Relaxed surfaces of VP2 (C2/m)

Miller indices refer to the conventional cell with roughly a = 8.4 Å, b = 3.1 Å, c = 7.2 Å, beta = 119.2°. A slab's termination, or an adsorbate's site, needn't be the most stable one. Unless it was free, the lattice is the bulk crystal's, which may come from another functional.

A (20-1) slab (8 P and 4 V atoms), relaxed in RPBE:
12
Lattice="3.1274 0 0 1.5637 6.3445 0 0 0 21.3075" pbc="T T F"
P 3.127 0.93 7.287
P 1.564 3.763 7.581
V 3.127 5.558 8.08
V 1.564 1.778 9.03
P 3.127 3.597 9.47
P 3.127 0.019 9.807
P 1.564 1.453 11.501
P 3.128 4.22 11.838
V 1.564 6.039 12.277
V 3.128 2.259 13.228
P 1.564 4.054 13.726
P 1.564 0.543 14.02

A (20-1) slab with H added as an adsorbate (1 H, 16 P and 8 V atoms), relaxed in RPBE with the first 12 atoms held:
25
Lattice="6.2547 0 0 1.5637 6.3445 0 0 0 21.3075" pbc="T T F"
P 3.127 0.93 6.037
P 6.255 0.93 6.037
P 1.564 3.763 6.331
P 4.691 3.763 6.331
V 3.127 5.558 6.83
V 6.254 5.558 6.83
V 1.564 1.778 7.78
V 4.691 1.778 7.78
P 3.127 3.597 8.22
P 6.254 3.597 8.22
P 3.127 0.019 8.557
P 6.255 0.019 8.557
P 4.691 1.447 10.241
P 1.562 1.47 10.216
P 3.133 4.218 10.543
P 6.253 4.225 10.567
V 1.558 6.028 11.041
V 4.696 6.036 11.036
V 3.139 2.265 11.956
V 6.243 2.257 11.962
P 1.55 4.029 12.457
P 4.695 4.029 12.463
P 1.567 0.525 12.728
P 4.687 0.546 12.838
H 3.135 6.342 14.059
